Relaxed crystal structures

MgCr2O4 (Fd-3m), relaxed in PBEsol:
{"group": "Fd-3m", "origin": 2, "cell": {"a": 8.291}, "sites": [["Mg", "8a", 0.125, 0.125, 0.125], ["Cr", "16d", 0.5, 0.5, 0.5], ["O", "32e", 0.2613, 0.2613, 0.2613]]}
